Relaxed surfaces of Hf2VTe2 (I4/mmm)

Miller indices refer to the conventional cell with roughly a = 3.5 Å, c = 18.1 Å. A slab's termination, or an adsorbate's site, needn't be the most stable one. Unless it was free, the lattice is the bulk crystal's, which may come from another functional.

A (001) slab (4 Hf, 4 Te and 2 V atoms), relaxed in r2SCAN:
10
Lattice="3.6357 0 0 0 3.6357 0 0 0 29.6695" pbc="T T F"
Te 1.818 1.818 7.349
Hf 0 0 8.74
V 1.818 1.818 10.257
Hf 0 0 11.784
Te 1.818 1.818 13.171
Te 0 0 16.498
Hf 1.818 1.818 17.885
V 0 0 19.412
Hf 1.818 1.818 20.929
Te 0 0 22.322

A (001) slab with H added as an adsorbate (1 H, 16 Hf, 16 Te and 8 V atoms, net moment 0.8 μB), relaxed in r2SCAN with the first 20 atoms held:
41
Lattice="7.2714 0 0 0 7.2714 0 0 0 29.6695" pbc="T T F"
Te 1.818 1.818 6.099
Te 5.454 1.818 6.099
Te 1.818 5.454 6.099
Te 5.454 5.454 6.099
Hf 0 0 7.49
Hf 3.636 0 7.49
Hf 0 3.636 7.49
Hf 3.636 3.636 7.49
V 1.818 1.818 9.007
V 5.454 1.818 9.007
V 1.818 5.454 9.007
V 5.454 5.454 9.007
Hf 0 0 10.534
Hf 3.636 0 10.534
Hf 0 3.636 10.534
Hf 3.636 3.636 10.534
Te 1.818 1.818 11.921
Te 5.454 1.818 11.921
Te 1.818 5.454 11.921
Te 5.454 5.454 11.921
Te 0.012 0.012 15.25
Te 3.624 0.012 15.25
Te 0.012 3.624 15.25
Te 3.624 3.624 15.25
Hf 5.454 1.818 16.632
Hf 1.818 5.454 16.632
Hf 5.454 5.454 16.605
Hf 1.818 1.818 16.723
V 3.667 3.667 18.143
V 7.24 3.667 18.143
V 3.667 7.24 18.143
V 7.24 7.24 18.143
Hf 5.454 5.454 19.638
Hf 5.454 1.818 19.686
Hf 1.818 5.454 19.686
Hf 1.818 1.818 19.798
Te 3.658 3.658 21.044
Te 7.25 3.658 21.044
Te 3.658 7.25 21.044
Te 7.25 7.25 21.044
H 1.818 1.818 21.649

A (001) slab with O2H added as an adsorbate (1 H, 16 Hf, 2 O, 16 Te and 8 V atoms, net moment 0.9 μB), relaxed in r2SCAN with the first 20 atoms held:
43
Lattice="7.2714 0 0 0 7.2714 0 0 0 29.6695" pbc="T T F"
Te 1.818 1.818 6.099
Te 5.454 1.818 6.099
Te 1.818 5.454 6.099
Te 5.454 5.454 6.099
Hf 0 0 7.49
Hf 3.636 0 7.49
Hf 0 3.636 7.49
Hf 3.636 3.636 7.49
V 1.818 1.818 9.007
V 5.454 1.818 9.007
V 1.818 5.454 9.007
V 5.454 5.454 9.007
Hf 0 0 10.534
Hf 3.636 0 10.534
Hf 0 3.636 10.534
Hf 3.636 3.636 10.534
Te 1.818 1.818 11.921
Te 5.454 1.818 11.921
Te 1.818 5.454 11.921
Te 5.454 5.454 11.921
Te 0.015 0.013 15.265
Te 3.614 0.012 15.262
Te 0.014 3.614 15.264
Te 3.613 3.614 15.262
Hf 5.449 1.813 16.644
Hf 5.451 5.449 16.579
Hf 1.815 5.449 16.652
Hf 1.813 1.813 16.764
V 3.63 0.001 18.159
V 3.631 3.625 18.158
V 7.261 3.628 18.163
V 7.262 7.27 18.164
Hf 5.433 5.449 19.577
Hf 5.441 1.813 19.692
Hf 1.802 5.448 19.695
Hf 1.834 1.813 20.04
Te 3.7 3.713 21.043
Te 7.179 3.711 21.045
Te 3.7 7.185 21.043
Te 7.18 7.186 21.046
O 1.668 1.814 22.202
O 2.762 1.826 23.166
H 2.246 1.767 23.979

A (001) slab (16 Hf, 16 Te and 8 V atoms), relaxed in r2SCAN with the first 20 atoms held:
40
Lattice="7.2714 0 0 0 7.2714 0 0 0 29.6695" pbc="T T F"
Te 1.818 1.818 6.099
Te 5.454 1.818 6.099
Te 1.818 5.454 6.099
Te 5.454 5.454 6.099
Hf 0 0 7.49
Hf 3.636 0 7.49
Hf 0 3.636 7.49
Hf 3.636 3.636 7.49
V 1.818 1.818 9.007
V 5.454 1.818 9.007
V 1.818 5.454 9.007
V 5.454 5.454 9.007
Hf 0 0 10.534
Hf 3.636 0 10.534
Hf 0 3.636 10.534
Hf 3.636 3.636 10.534
Te 1.818 1.818 11.921
Te 5.454 1.818 11.921
Te 1.818 5.454 11.921
Te 5.454 5.454 11.921
Te 0 3.63 15.255
Te 3.636 3.63 15.255
Te 0 7.266 15.255
Te 3.636 7.266 15.255
Hf 1.818 1.812 16.635
Hf 5.454 1.812 16.634
Hf 1.818 5.448 16.634
Hf 5.454 5.448 16.634
V -0.001 3.63 18.166
V 3.636 3.631 18.166
V -0.001 7.265 18.166
V 3.636 7.265 18.166
Hf 1.818 1.812 19.688
Hf 5.453 1.812 19.688
Hf 1.818 5.448 19.688
Hf 5.453 5.448 19.688
Te 0 3.63 21.073
Te 3.635 3.63 21.074
Te 0 7.265 21.073
Te 3.635 7.266 21.074
